Relaxed structures from a DFT study of interstitial H at the C core of the basal 30° Shockley partial in SiC (P63mc)

They can include metastable forms and reference structures, such as a clean host or a free molecule. Learned potentials proposed many of the starting structures, and made any amorphous part.

The defect in the dipole's cell (C448HSi448, charge +1), relaxed in r2SCAN:
897
Lattice="19.1785 -20.1684 -0.681 18.2296 20.1684 0.7312 0 0 12.3107" pbc="T T T"
Si 20.817 -2.201 0.135
C 15.388 -0.331 0.078
Si 11.857 0.283 0.1
C 17.268 -17.957 0.188
Si 20.836 -17.333 0.194
C 20.886 -15.442 0.248
C 20.897 -5.353 0.243
Si 19.104 -4.729 0.229
C 19.053 -2.834 0.158
C 24.436 -2.799 0.189
Si 15.485 -2.22 0.189
Si 26.213 -2.151 0.209
C 15.551 -15.435 0.283
Si 19.114 -14.809 0.258
C 19.14 -12.913 0.29
C 24.499 -12.923 0.314
Si 15.585 -12.286 0.323
Si 20.925 -12.29 0.291
C 15.591 -10.403 0.323
C 20.931 -10.398 0.302
Si 17.368 -9.771 0.301
Si 22.713 -9.763 0.324
C 17.361 -7.878 0.284
C 22.706 -7.861 0.318
Si 15.581 -7.259 0.298
Si 20.917 -7.245 0.284
C 15.56 -5.374 0.27
Si 13.778 -4.752 0.31
Si 24.473 -4.7 0.28
C 13.733 -2.859 0.268
C 13.805 -12.904 0.363
C 10.257 -10.391 0.428
C 26.287 -10.403 0.384
Si 12.037 -9.772 0.375
C 12.033 -7.891 0.356
Si 10.254 -7.28 0.417
Si 26.284 -7.216 0.392
C 10.251 -5.405 0.427
C 26.28 -5.301 0.359
Si 10.239 -2.337 0.446
Si 28.07 -9.77 0.45
C 28.067 -7.856 0.475
Si 8.475 -4.787 0.507
Si 29.895 -4.704 0.539
C 10.256 -0.504 0.458
C 31.672 -5.35 0.593
C 8.477 -2.913 0.563
C 29.936 -2.801 0.595
C 3.223 -2.843 0.665
Si 5.005 -2.22 0.652
Si 31.753 -2.195 0.683
C 5.09 -0.325 0.745
Si 8.637 0.273 0.75
C 31.874 -0.298 0.828
Si 3.333 0.313 0.772
Si 35.421 0.321 0.833
Si 30.148 0.351 0.897
C 3.426 2.203 0.873
Si 7.039 2.802 0.948
C 8.825 2.14 1.012
C 30.203 2.243 1.021
Si 33.742 2.847 0.957
C 7.083 4.695 0.999
Si 5.299 5.343 0.966
Si 7.11 7.86 1.041
Si 28.487 2.973 1.143
Si 10.696 5.295 1.123
Si 32.02 5.377 1.067
C 10.69 7.211 1.124
C 28.488 4.823 1.164
Si 26.708 5.424 1.244
C 26.708 7.297 1.234
Si 12.472 7.852 1.205
Si 28.487 7.907 1.173
C 12.465 9.754 1.215
Si 24.926 10.401 1.229
C 24.929 12.281 1.224
Si 12.473 12.921 1.246
C 24.997 2.254 1.323
C 12.497 4.684 1.256
C 23.183 4.754 1.325
Si 16.077 5.35 1.326
Si 21.402 5.375 1.344
C 16.053 7.246 1.282
C 21.385 7.265 1.311
Si 17.828 7.877 1.304
Si 23.153 7.899 1.286
C 17.819 9.766 1.292
C 23.15 9.777 1.267
Si 14.249 10.389 1.26
Si 19.597 10.4 1.293
C 14.253 12.291 1.28
C 19.604 12.293 1.3
Si 17.828 12.915 1.308
Si 23.159 12.911 1.271
C 17.852 14.805 1.338
C 23.176 14.794 1.301
Si 16.082 15.437 1.336
Si 21.412 15.433 1.337
C 14.343 2.189 1.421
C 19.708 2.216 1.43
Si 12.521 2.787 1.353
Si 17.918 2.837 1.427
Si 23.218 2.869 1.377
C 17.867 4.726 1.358
C 16.13 17.334 1.396
Si 17.923 17.964 1.415
C 23.348 -0.298 1.535
Si 19.807 0.321 1.536
Si 25.069 0.361 1.453
C 18 19.859 1.492
C 18.061 -0.322 1.572
Si 14.476 0.297 1.606
C 19.929 -17.959 1.718
Si 18.167 -17.328 1.736
C 16.394 -2.847 1.727
C 21.732 -2.823 1.696
Si 18.15 -2.211 1.684
Si 23.5 -2.186 1.693
C 12.714 -0.36 1.712
C 18.214 -15.439 1.791
Si 16.447 -14.804 1.821
Si 21.789 -14.812 1.798
C 21.816 -12.914 1.828
Si 18.252 -12.289 1.833
C 18.259 -10.402 1.839
Si 20.038 -9.768 1.838
C 14.698 -7.886 1.847
C 20.03 -7.872 1.825
Si 18.247 -7.253 1.816
C 18.226 -5.365 1.78
C 23.582 -5.335 1.82
Si 16.441 -4.74 1.791
Si 21.781 -4.72 1.776
C 27.203 -2.726 1.821
Si 12.842 -2.245 1.816
C 16.47 -12.913 1.853
Si 12.924 -12.274 1.913
Si 23.604 -12.293 1.851
C 12.927 -10.399 1.905
C 23.609 -10.395 1.869
Si 14.704 -9.773 1.866
Si 25.393 -9.762 1.914
C 25.387 -7.848 1.92
Si 12.918 -7.273 1.884
Si 23.597 -7.233 1.861
C 12.905 -5.393 1.869
Si 27.19 -4.664 1.905
Si 9.364 -9.773 1.975
C 9.362 -7.899 1.961
Si 7.588 -7.278 2.025
Si 28.966 -7.228 2.032
C 28.975 -5.319 2.047
Si 11.126 -4.785 1.962
C 11.099 -2.892 1.996
C 7.594 -5.405 2.052
Si 5.835 -4.751 2.11
Si 7.644 -2.255 2.139
Si 29.044 -2.172 2.133
Si 32.582 -4.725 2.156
C 5.865 -2.859 2.173
C 32.63 -2.825 2.221
Si 2.349 -2.208 2.215
Si 34.432 -2.203 2.262
C 7.745 -0.36 2.261
C 2.421 -0.313 2.29
Si 0.667 0.319 2.312
Si 5.987 0.295 2.305
C 29.252 -0.292 2.429
C 34.517 -0.307 2.36
Si 32.765 0.331 2.393
Si 27.621 0.55 2.41
Si 4.336 2.826 2.434
C 6.111 2.183 2.453
C 32.845 2.219 2.491
C 4.389 4.718 2.489
Si 9.776 2.734 2.628
Si 31.099 2.866 2.561
C 9.79 4.651 2.63
C 31.125 4.75 2.612
Si 7.998 5.312 2.562
C 8.007 7.224 2.586
C 27.614 2.363 2.704
Si 29.372 5.421 2.694
C 29.376 7.294 2.704
Si 9.793 7.849 2.653
C 9.787 9.756 2.679
Si 11.57 10.391 2.744
Si 25.843 2.926 2.831
C 25.827 4.792 2.802
Si 13.396 5.329 2.797
Si 24.051 5.401 2.848
C 13.376 7.231 2.759
C 18.722 7.256 2.85
C 24.043 7.282 2.823
Si 15.155 7.866 2.809
Si 20.493 7.886 2.847
Si 25.817 7.906 2.779
C 15.144 9.76 2.806
C 20.486 9.771 2.83
C 25.815 9.777 2.76
Si 16.926 10.394 2.828
Si 22.262 10.404 2.811
C 11.569 12.301 2.77
C 16.932 12.292 2.842
C 22.268 12.291 2.812
Si 15.153 12.914 2.829
Si 20.496 12.916 2.84
C 11.604 2.132 2.891
C 22.359 2.23 2.935
Si 15.241 2.825 2.948
C 15.193 4.714 2.866
C 20.529 4.736 2.895
Si 18.745 5.362 2.89
C 15.178 14.808 2.859
C 20.517 14.802 2.87
Si 18.75 15.436 2.887
C 18.794 17.331 2.943
C 26.055 -0.251 3.012
C 17.042 2.206 2.975
Si 20.576 2.849 2.955
C 15.423 -0.336 3.134
C 20.706 -0.312 3.096
Si 17.161 0.311 3.091
Si 22.448 0.337 3.054
C 19.054 -2.834 3.237
Si 20.816 -2.201 3.214
C 17.268 -17.957 3.265
Si 20.832 -17.33 3.272
C 20.884 -15.44 3.326
Si 19.112 -14.808 3.336
C 15.569 -5.38 3.346
C 20.897 -5.354 3.322
Si 19.105 -4.73 3.307
C 13.758 -2.875 3.335
C 24.448 -2.789 3.266
Si 15.502 -2.224 3.259
Si 26.233 -2.132 3.29
Si 11.793 0.247 3.283
C 15.552 -15.434 3.36
C 13.805 -12.904 3.441
C 19.139 -12.913 3.368
C 24.498 -12.922 3.392
Si 15.586 -12.288 3.4
Si 20.924 -12.289 3.369
C 15.593 -10.405 3.399
C 20.931 -10.398 3.38
Si 17.37 -9.773 3.379
Si 22.713 -9.764 3.402
C 12.034 -7.898 3.434
C 17.364 -7.881 3.361
C 22.705 -7.862 3.396
Si 15.585 -7.264 3.376
Si 20.918 -7.246 3.362
C 26.282 -5.301 3.436
Si 13.79 -4.765 3.385
Si 24.477 -4.695 3.357
C 10.256 -10.392 3.506
C 26.287 -10.403 3.462
Si 12.037 -9.776 3.452
Si 28.071 -9.77 3.527
Si 10.251 -7.295 3.49
Si 26.284 -7.216 3.469
C 10.246 -5.431 3.5
C 28.067 -7.856 3.552
Si 8.476 -4.795 3.589
Si 29.894 -4.705 3.62
Si 10.233 -2.329 3.605
C 31.672 -5.35 3.671
C 8.474 -2.92 3.653
C 3.213 -2.845 3.741
C 29.933 -2.801 3.683
Si 4.989 -2.22 3.727
Si 31.749 -2.191 3.766
C 5.055 -0.325 3.81
Si 3.313 0.314 3.842
C 31.853 -0.294 3.92
Si 8.581 0.261 3.863
Si 35.422 0.322 3.91
Si 30.108 0.361 3.992
C 3.42 2.205 3.951
Si 7.03 2.805 4.028
Si 33.742 2.848 4.034
Si 5.297 5.345 4.044
C 8.808 2.139 4.093
C 30.205 2.242 4.103
C 7.08 4.697 4.078
Si 32.02 5.377 4.145
Si 7.11 7.86 4.119
C 10.215 -0.512 4.152
Si 28.482 2.935 4.228
C 28.485 4.801 4.245
Si 10.701 5.299 4.198
C 10.691 7.214 4.2
C 12.504 4.689 4.326
Si 26.71 5.418 4.322
C 26.709 7.293 4.312
Si 12.474 7.853 4.281
Si 28.486 7.908 4.251
C 12.465 9.755 4.292
C 23.149 9.776 4.345
Si 14.249 10.389 4.338
Si 24.926 10.4 4.307
C 24.928 12.28 4.302
Si 12.473 12.921 4.324
Si 23.158 12.909 4.348
C 24.999 2.263 4.398
Si 12.539 2.795 4.418
C 17.867 4.726 4.436
C 23.182 4.754 4.403
Si 16.078 5.35 4.404
Si 21.402 5.375 4.422
C 16.053 7.246 4.36
C 21.384 7.265 4.388
Si 17.828 7.877 4.382
Si 23.152 7.899 4.364
C 17.819 9.766 4.37
Si 19.597 10.4 4.371
C 14.253 12.292 4.358
C 19.604 12.293 4.378
Si 17.828 12.915 4.386
C 17.852 14.805 4.416
C 23.171 14.791 4.377
Si 16.082 15.437 4.414
Si 21.408 15.431 4.414
Si 25.108 0.377 4.514
C 14.361 2.191 4.49
C 19.709 2.215 4.509
Si 17.918 2.837 4.505
Si 23.219 2.87 4.453
C 16.13 17.333 4.473
Si 17.922 17.963 4.492
C 23.37 -0.29 4.601
Si 19.804 0.321 4.618
C 17.999 19.859 4.57
C 12.853 -0.371 4.734
C 18.056 -0.321 4.654
Si 14.543 0.296 4.655
C 19.928 -17.959 4.797
Si 18.166 -17.328 4.814
C 16.395 -2.846 4.808
C 21.736 -2.82 4.773
Si 18.15 -2.21 4.764
Si 23.505 -2.179 4.767
C 18.213 -15.439 4.87
Si 16.447 -14.804 4.9
Si 21.787 -14.81 4.876
C 16.469 -12.912 4.932
C 21.816 -12.913 4.906
Si 18.251 -12.289 4.912
Si 23.605 -12.294 4.929
C 18.259 -10.402 4.917
C 23.609 -10.396 4.948
Si 14.708 -9.778 4.944
Si 20.038 -9.768 4.916
C 14.707 -7.896 4.924
C 20.03 -7.872 4.903
Si 18.247 -7.254 4.894
Si 23.597 -7.233 4.938
C 12.931 -5.425 4.943
C 18.226 -5.365 4.858
C 23.583 -5.335 4.895
Si 16.442 -4.74 4.87
Si 21.783 -4.718 4.853
C 27.197 -2.733 4.902
Si 12.879 -2.266 4.876
Si 12.925 -12.274 4.991
C 12.929 -10.399 4.984
Si 25.393 -9.762 4.992
C 9.362 -7.899 5.042
C 25.388 -7.848 4.998
Si 12.931 -7.29 4.96
Si 11.156 -4.845 5.019
Si 27.188 -4.666 4.983
C 11.172 -3.016 5.022
Si 9.364 -9.774 5.054
Si 7.587 -7.279 5.104
Si 28.966 -7.229 5.11
C 7.588 -5.407 5.129
C 28.973 -5.321 5.126
Si 5.827 -4.756 5.186
Si 32.584 -4.726 5.233
C 5.84 -2.869 5.247
Si 7.6 -2.252 5.205
Si 29.022 -2.159 5.213
C 32.634 -2.827 5.297
Si 2.347 -2.208 5.295
Si 34.434 -2.203 5.339
C 7.606 -0.359 5.31
C 2.42 -0.312 5.372
C 34.523 -0.307 5.435
Si 0.666 0.319 5.393
Si 5.918 0.303 5.376
C 29.161 -0.264 5.496
Si 32.773 0.332 5.463
C 6.096 2.189 5.529
Si 4.329 2.833 5.512
C 32.847 2.22 5.568
Si 31.102 2.868 5.636
C 4.386 4.722 5.566
Si 8.003 5.311 5.637
Si 9.8 2.739 5.689
C 9.798 4.653 5.703
C 31.126 4.752 5.689
C 8.008 7.223 5.663
Si 9.793 7.849 5.73
C 27.592 2.365 5.781
Si 29.373 5.423 5.764
C 13.376 7.232 5.836
C 29.376 7.295 5.779
C 9.787 9.756 5.756
C 25.815 9.777 5.838
Si 11.57 10.391 5.822
C 11.57 12.3 5.848
C 10.246 -0.519 5.91
C 11.643 2.155 5.948
Si 25.832 2.932 5.909
C 15.193 4.715 5.945
C 25.823 4.796 5.881
Si 13.396 5.33 5.875
Si 24.049 5.403 5.926
C 18.722 7.256 5.928
C 24.042 7.283 5.901
Si 15.155 7.866 5.887
Si 20.493 7.886 5.925
Si 25.816 7.905 5.856
C 15.145 9.76 5.883
C 20.486 9.771 5.908
Si 16.926 10.394 5.906
Si 22.262 10.404 5.889
C 16.932 12.291 5.92
C 22.268 12.291 5.891
Si 15.154 12.914 5.907
Si 20.495 12.915 5.918
C 15.178 14.807 5.937
C 20.516 14.802 5.949
C 22.361 2.23 6.013
Si 15.242 2.825 6.024
Si 20.577 2.849 6.033
C 20.529 4.736 5.973
Si 18.745 5.362 5.968
Si 18.749 15.436 5.965
C 18.792 17.331 6.022
C 25.967 -0.283 6.077
Si 22.456 0.337 6.125
Si 27.603 0.553 6.084
C 17.042 2.207 6.055
C 15.417 -0.332 6.227
C 20.712 -0.312 6.172
Si 11.879 0.264 6.178
Si 17.158 0.312 6.181
C 17.268 -17.957 6.345
C 19.055 -2.834 6.316
C 24.435 -2.799 6.345
Si 15.501 -2.221 6.342
Si 20.818 -2.2 6.292
Si 20.832 -17.33 6.35
C 15.551 -15.435 6.439
C 20.884 -15.44 6.404
Si 19.112 -14.808 6.414
C 19.139 -12.913 6.446
Si 20.925 -12.289 6.447
C 17.364 -7.88 6.44
Si 20.918 -7.245 6.44
C 15.568 -5.378 6.425
C 20.898 -5.353 6.399
Si 19.105 -4.73 6.386
Si 24.473 -4.7 6.435
C 13.756 -2.87 6.42
Si 26.212 -2.151 6.364
C 13.805 -12.904 6.519
C 24.501 -12.926 6.469
Si 15.585 -12.287 6.48
C 15.593 -10.405 6.48
C 20.931 -10.398 6.458
C 26.287 -10.403 6.54
Si 12.037 -9.776 6.531
Si 17.37 -9.772 6.457
Si 22.713 -9.764 6.479
C 12.034 -7.896 6.512
C 22.706 -7.861 6.474
Si 15.585 -7.263 6.453
Si 26.284 -7.216 6.547
C 26.28 -5.301 6.514
Si 13.788 -4.762 6.463
Si 10.255 -2.328 6.488
C 10.257 -10.392 6.584
Si 28.071 -9.77 6.605
C 28.067 -7.856 6.631
Si 10.252 -7.292 6.572
C 10.248 -5.426 6.573
C 31.672 -5.35 6.748
Si 8.48 -4.787 6.654
Si 29.895 -4.704 6.694
C 8.487 -2.908 6.694
C 3.213 -2.845 6.821
C 29.937 -2.801 6.751
Si 4.988 -2.221 6.807
Si 31.754 -2.195 6.839
Si 8.656 0.244 6.755
C 5.048 -0.327 6.901
Si 3.31 0.314 6.931
C 31.875 -0.298 6.984
Si 35.42 0.321 6.99
C 3.419 2.205 7.03
Si 30.148 0.351 7.052
C 8.849 2.112 7.148
Si 7.049 2.787 7.096
Si 33.742 2.847 7.113
Si 5.303 5.338 7.12
C 30.203 2.243 7.176
C 7.09 4.686 7.152
Si 32.019 5.377 7.223
Si 7.112 7.86 7.196
Si 28.487 2.973 7.299
C 28.488 4.823 7.32
Si 10.7 5.3 7.276
C 10.691 7.214 7.278
Si 28.487 7.906 7.329
C 12.503 4.692 7.406
Si 26.708 5.424 7.399
C 16.053 7.247 7.438
C 26.708 7.296 7.39
Si 12.474 7.853 7.359
Si 23.153 7.899 7.442
C 12.465 9.754 7.37
C 17.819 9.766 7.448
C 23.149 9.776 7.423
Si 14.249 10.389 7.416
Si 19.597 10.4 7.449
Si 24.926 10.4 7.385
C 14.253 12.291 7.436
C 24.928 12.279 7.381
Si 12.473 12.921 7.401
Si 23.158 12.909 7.427
C 24.997 2.254 7.479
Si 12.537 2.8 7.493
Si 23.218 2.869 7.533
C 17.867 4.726 7.514
C 23.182 4.754 7.481
Si 16.077 5.35 7.482
Si 21.402 5.375 7.5
C 21.384 7.265 7.466
Si 17.828 7.877 7.46
C 19.603 12.293 7.456
Si 17.828 12.915 7.464
C 17.852 14.805 7.495
C 23.171 14.79 7.457
Si 16.081 15.437 7.492
Si 21.408 15.431 7.493
Si 25.069 0.361 7.609
C 14.352 2.193 7.569
C 19.708 2.216 7.587
Si 17.918 2.838 7.583
C 16.13 17.334 7.552
Si 17.921 17.963 7.572
C 18.06 -0.321 7.734
C 23.348 -0.298 7.692
Si 14.481 0.299 7.729
Si 19.807 0.321 7.696
C 17.998 19.859 7.652
Si 18.15 -2.21 7.843
Si 23.5 -2.185 7.85
C 12.723 -0.353 7.788
C 19.93 -17.959 7.876
Si 18.167 -17.328 7.893
C 18.214 -15.439 7.947
C 18.226 -5.364 7.936
Si 16.44 -4.739 7.948
Si 21.781 -4.72 7.932
C 16.394 -2.845 7.888
C 21.732 -2.823 7.853
Si 12.842 -2.241 7.942
Si 16.447 -14.804 7.978
Si 21.791 -14.814 7.952
C 16.47 -12.913 8.01
C 21.817 -12.915 7.983
Si 18.252 -12.289 7.99
Si 23.606 -12.295 8.006
C 18.259 -10.401 7.996
C 23.609 -10.396 8.025
Si 14.704 -9.772 8.022
Si 20.038 -9.768 7.994
C 14.697 -7.884 8.002
C 20.03 -7.871 7.981
Si 12.918 -7.27 8.037
Si 18.247 -7.253 7.972
Si 23.597 -7.233 8.017
C 12.904 -5.389 8.019
C 23.582 -5.335 7.976
C 27.204 -2.726 7.976
Si 12.924 -12.273 8.069
C 12.927 -10.398 8.063
Si 9.364 -9.772 8.133
Si 25.393 -9.762 8.069
C 9.363 -7.897 8.121
C 25.387 -7.849 8.076
Si 11.126 -4.777 8.084
Si 27.19 -4.664 8.06
C 11.095 -2.879 8.069
Si 7.589 -7.275 8.179
Si 28.966 -7.228 8.187
C 7.596 -5.402 8.202
C 28.975 -5.319 8.203
Si 5.835 -4.751 8.261
Si 32.582 -4.725 8.311
C 5.866 -2.86 8.317
Si 7.646 -2.255 8.267
Si 29.044 -2.172 8.288
C 7.754 -0.363 8.326
C 32.63 -2.825 8.377
Si 2.349 -2.208 8.374
Si 34.432 -2.203 8.418
Si 5.995 0.291 8.422
C 2.422 -0.313 8.456
C 34.517 -0.307 8.517
Si 0.668 0.319 8.474
Si 32.765 0.331 8.549
C 29.253 -0.292 8.584
Si 27.622 0.55 8.563
C 6.118 2.179 8.601
C 32.845 2.219 8.647
Si 4.341 2.824 8.585
C 4.392 4.716 8.643
Si 31.099 2.866 8.717
Si 8.002 5.309 8.714
C 8.008 7.222 8.74
Si 9.793 2.732 8.768
C 9.794 4.649 8.779
C 31.125 4.75 8.768
Si 29.372 5.421 8.85
Si 9.793 7.848 8.808
C 9.787 9.755 8.834
C 27.614 2.363 8.86
C 13.376 7.232 8.915
C 29.376 7.294 8.86
Si 25.817 7.906 8.935
C 25.816 9.778 8.916
Si 11.57 10.391 8.899
C 11.57 12.3 8.925
C 11.63 2.16 9.026
Si 25.844 2.926 8.987
C 15.191 4.714 9.022
C 25.827 4.792 8.957
Si 13.395 5.33 8.954
Si 18.744 5.362 9.046
Si 24.051 5.401 9.004
C 18.722 7.256 9.006
C 24.043 7.283 8.979
Si 15.154 7.866 8.965
Si 20.493 7.886 9.003
C 15.144 9.76 8.961
C 20.486 9.771 8.986
Si 16.926 10.394 8.984
Si 22.262 10.404 8.967
C 16.932 12.292 8.998
C 22.268 12.291 8.969
Si 15.153 12.914 8.985
Si 20.496 12.916 8.996
C 15.178 14.808 9.015
C 20.517 14.802 9.027
Si 18.75 15.436 9.043
C 17.038 2.206 9.132
C 22.358 2.23 9.092
Si 15.239 2.824 9.103
Si 20.575 2.849 9.112
C 20.528 4.736 9.051
C 18.795 17.33 9.101
C 26.055 -0.251 9.167
Si 17.144 0.311 9.249
Si 22.447 0.337 9.211
C 15.392 -0.331 9.29
C 20.705 -0.312 9.254
Si 11.838 0.282 9.306
C 17.268 -17.957 9.422
Si 20.838 -17.334 9.427
C 19.052 -2.834 9.396
C 24.449 -2.789 9.421
Si 15.486 -2.22 9.414
Si 20.815 -2.201 9.372
Si 26.234 -2.132 9.445
C 15.552 -15.434 9.516
C 20.887 -15.443 9.481
Si 19.114 -14.809 9.491
C 19.14 -12.914 9.523
C 24.499 -12.924 9.547
Si 20.925 -12.29 9.524
C 20.931 -10.398 9.536
Si 17.368 -9.771 9.535
C 17.361 -7.878 9.516
Si 15.581 -7.259 9.531
Si 20.917 -7.245 9.518
C 15.56 -5.373 9.502
C 20.896 -5.353 9.478
Si 13.778 -4.752 9.539
Si 19.103 -4.729 9.464
Si 24.478 -4.695 9.513
C 13.733 -2.859 9.488
C 13.806 -12.904 9.597
Si 15.586 -12.286 9.556
C 15.591 -10.403 9.556
C 26.287 -10.403 9.617
Si 12.036 -9.771 9.608
Si 22.713 -9.764 9.557
C 12.033 -7.889 9.589
C 22.705 -7.862 9.551
Si 10.255 -7.278 9.644
Si 26.285 -7.217 9.624
C 10.252 -5.403 9.648
C 26.282 -5.302 9.591
C 10.257 -10.389 9.662
Si 28.071 -9.771 9.683
C 28.067 -7.856 9.708
Si 8.476 -4.785 9.737
Si 10.235 -2.33 9.658
C 31.671 -5.35 9.826
Si 29.894 -4.705 9.776
C 8.476 -2.912 9.787
C 29.933 -2.801 9.838
C 10.243 -0.49 9.777
C 3.225 -2.842 9.896
Si 5.008 -2.22 9.88
Si 31.748 -2.191 9.922
Si 8.598 0.27 9.912
C 5.102 -0.326 9.963
Si 3.339 0.312 10
C 31.853 -0.294 10.075
Si 35.423 0.321 10.067
Si 30.108 0.361 10.147
C 3.43 2.201 10.105
C 8.823 2.136 10.231
Si 7.041 2.802 10.177
Si 33.742 2.848 10.19
C 7.083 4.695 10.23
Si 5.3 5.342 10.198
C 30.205 2.242 10.259
Si 32.021 5.378 10.3
Si 7.111 7.859 10.273
Si 28.482 2.935 10.384
C 28.485 4.801 10.401
Si 10.698 5.296 10.353
C 10.69 7.212 10.356
Si 12.473 7.852 10.438
Si 28.487 7.909 10.407
C 12.465 9.753 10.448
C 12.501 4.69 10.485
Si 26.711 5.419 10.477
C 16.052 7.245 10.516
C 21.385 7.266 10.544
C 26.709 7.295 10.467
Si 17.828 7.877 10.538
Si 23.153 7.899 10.519
C 17.818 9.766 10.526
C 23.15 9.777 10.5
Si 14.249 10.389 10.493
Si 19.597 10.4 10.526
Si 24.926 10.402 10.462
C 14.253 12.291 10.514
C 19.604 12.293 10.534
C 24.93 12.283 10.457
Si 12.473 12.92 10.479
Si 17.828 12.915 10.542
Si 23.159 12.911 10.503
C 23.176 14.794 10.533
C 14.352 2.192 10.649
C 24.999 2.263 10.553
Si 12.534 2.797 10.575
Si 23.219 2.87 10.608
C 17.865 4.725 10.592
C 23.183 4.754 10.558
Si 16.075 5.349 10.56
Si 21.403 5.376 10.577
C 17.853 14.805 10.572
Si 16.082 15.437 10.57
Si 21.412 15.433 10.57
C 16.131 17.333 10.629
Si 17.923 17.963 10.649
Si 25.109 0.378 10.669
C 19.705 2.215 10.665
Si 17.914 2.836 10.662
C 18 19.859 10.73
C 18.043 -0.321 10.811
C 23.371 -0.29 10.757
Si 14.501 0.298 10.819
Si 19.797 0.32 10.773
C 21.736 -2.82 10.928
Si 18.141 -2.21 10.919
Si 23.506 -2.179 10.923
H 10.392 -0.431 10.875
C 12.776 -0.349 10.891
C 19.933 -17.96 10.952
Si 18.169 -17.329 10.97
C 18.215 -15.44 11.025
Si 21.791 -14.813 11.03
Si 18.245 -7.252 11.05
C 18.221 -5.363 11.014
Si 16.434 -4.736 11.025
Si 21.783 -4.718 11.009
C 16.381 -2.842 10.964
Si 12.848 -2.241 11.033
Si 16.448 -14.804 11.055
C 16.47 -12.912 11.087
C 21.817 -12.915 11.061
Si 12.925 -12.272 11.146
Si 18.252 -12.289 11.067
Si 23.605 -12.294 11.084
C 12.927 -10.396 11.139
C 18.258 -10.401 11.072
C 23.609 -10.396 11.102
Si 14.705 -9.772 11.099
Si 20.037 -9.768 11.071
Si 25.393 -9.762 11.147
C 14.7 -7.887 11.079
C 20.029 -7.871 11.058
Si 12.923 -7.273 11.116
Si 23.597 -7.233 11.093
C 12.913 -5.398 11.099
C 23.583 -5.335 11.051
Si 27.188 -4.666 11.138
C 27.197 -2.733 11.057
Si 9.366 -9.767 11.209
C 9.366 -7.888 11.197
C 25.388 -7.848 11.153
Si 11.138 -4.796 11.178
C 11.119 -2.933 11.184
Si 7.589 -7.275 11.258
Si 28.966 -7.23 11.265
C 7.595 -5.402 11.283
C 28.973 -5.322 11.281
Si 5.835 -4.75 11.341
Si 32.584 -4.726 11.388
C 5.864 -2.861 11.402
Si 2.357 -2.208 11.45
Si 7.638 -2.249 11.361
Si 29.022 -2.159 11.369
C 32.634 -2.827 11.452
Si 34.434 -2.203 11.494
C 7.728 -0.353 11.464
C 2.438 -0.313 11.527
Si 0.676 0.318 11.548
Si 5.988 0.297 11.531
C 34.522 -0.307 11.59
Si 32.773 0.332 11.618
C 29.161 -0.265 11.651
C 6.114 2.186 11.683
C 32.847 2.22 11.724
Si 4.34 2.827 11.666
C 4.39 4.718 11.721
Si 31.102 2.869 11.791
C 31.126 4.752 11.845
Si 8 5.311 11.793
C 8.007 7.223 11.818
C 27.592 2.365 11.936
Si 9.785 2.734 11.85
C 9.792 4.649 11.859
Si 29.373 5.423 11.919
C 29.376 7.295 11.934
Si 9.792 7.848 11.886
C 9.787 9.755 11.912
C 25.823 4.796 12.037
Si 13.392 5.326 12.034
C 13.374 7.229 11.994
Si 15.154 7.865 12.043
Si 25.817 7.908 12.011
C 15.144 9.759 12.039
C 25.817 9.78 11.993
Si 11.57 10.39 11.977
Si 22.262 10.405 12.044
C 11.569 12.3 12.003
C 22.269 12.293 12.046
C 11.625 2.156 12.108
Si 25.832 2.933 12.064
C 15.19 4.713 12.102
C 20.529 4.736 12.128
Si 18.745 5.362 12.123
Si 24.049 5.404 12.081
C 18.722 7.256 12.083
C 24.043 7.285 12.056
Si 20.494 7.886 12.08
C 20.487 9.771 12.064
Si 16.926 10.394 12.062
C 16.932 12.291 12.075
Si 15.153 12.914 12.062
Si 20.496 12.917 12.073
C 15.178 14.807 12.093
C 20.519 14.804 12.104
Si 18.751 15.437 12.12
C 25.968 -0.283 12.233
Si 27.604 0.552 12.237
C 17.035 2.206 12.212
C 22.361 2.23 12.168
Si 15.234 2.823 12.184
Si 20.576 2.849 12.188
C 18.799 17.332 12.178
C 20.711 -0.312 12.325
Si 17.141 0.311 12.337
Si 22.456 0.337 12.278
